Computed properties of Cd2SnSe3S (P1)

This crystal was built from Cd2SnSe4 (I-4; itself a constructed crystal) by replacing 25% of the Se by S in an ordered pattern.

Method
The geometry is from HSE06 (VASP, 450 eV cutoff). Single-point runs followed with the hybrid SOGGA11-X (VASP). Values from r2SCAN (VASP) and the machine-learned potential PET-OMAD-S follow a separate relaxation.

Computing times, on virtual CPUs of a shared Intel Xeon server
Method | k-points | One run
HSE06 (VASP) | 3×3×3 | 6.5 min on 8 CPUs
r2SCAN (VASP) | 7×7×7 | 4.1 min on 8 CPUs
mBJ (VASP) | 7×7×7 | 4.2 min on 4 CPUs
SOGGA11-X (VASP) | 3×3×3 | 5.9 min on 12 CPUs
PET-OMAD-S | n/a | under 1 s on 1 CPU
One run is the wall time to compute the 7-atom cell from scratch, at fixed geometry with those k-points, plus any analysis of its bands, orbitals and charges, which differs between methods. Semilocal runs correct the energies, forces and stresses of HSE06 (VASP) and SOGGA11-X (VASP) for a coarse k-mesh, and a single run's time leaves them out.

The formation energy's elemental references include the S8 molecule. SOGGA11-X is a global hybrid GGA of the Minnesota family, with many parameters that were fitted to molecules. SOGGA11-X typically makes a semiconductor's gap 1.6 eV too wide. The HSE06 k-mesh is coarse, which can put its gap about 0.05 eV off.

Structure
Triclinic, P1 (No. 1), with a = 5.799 Å, b = 5.826 Å, c = 7.165 Å, α = 66.1°, β = 66.6°, γ = 89.5°
S (0.399, 0.876, 0.751)
Se (0.106, 0.155, 0.263), (0.850, 0.374, 0.728), (0.636, 0.586, 0.263)
Cd (0.006, 0.001, 0.995), (0.255, 0.753, 0.503)
Sn (0.499, 0.505, 0.997)

Cd has 1 S at 2.56 to 2.57 and 3 Se at 2.66 to 2.68 Å; Sn has 1 S at 2.41 and 3 Se at 2.54 Å.

Properties
Band gap (eV): HSE06 gives 1.83, r2SCAN gives 1.29, SOGGA11-X gives 3.44
Formation energy (eV/atom): HSE06 gives −0.588, r2SCAN gives −0.610, PET-OMAD-S gives −0.467
Volume per atom (Å³): HSE06 gives 28.51, r2SCAN gives 28.21, PET-OMAD-S gives 26.98
Bulk modulus (GPa): PET-OMAD-S gives 29
Harmonic-mean electron mass (m_e): HSE06 gives 0.171, r2SCAN gives 0.158
Harmonic-mean hole mass (m_e): HSE06 gives 0.39, r2SCAN gives 0.36

In HSE06 the gap is direct; the valence edge is mainly Se p; the conduction edge is mainly Se p, Se s and Sn s.

Stability
At 0 K, PET-OMAD-S finds no imaginary vibration in a supercell of 56 atoms.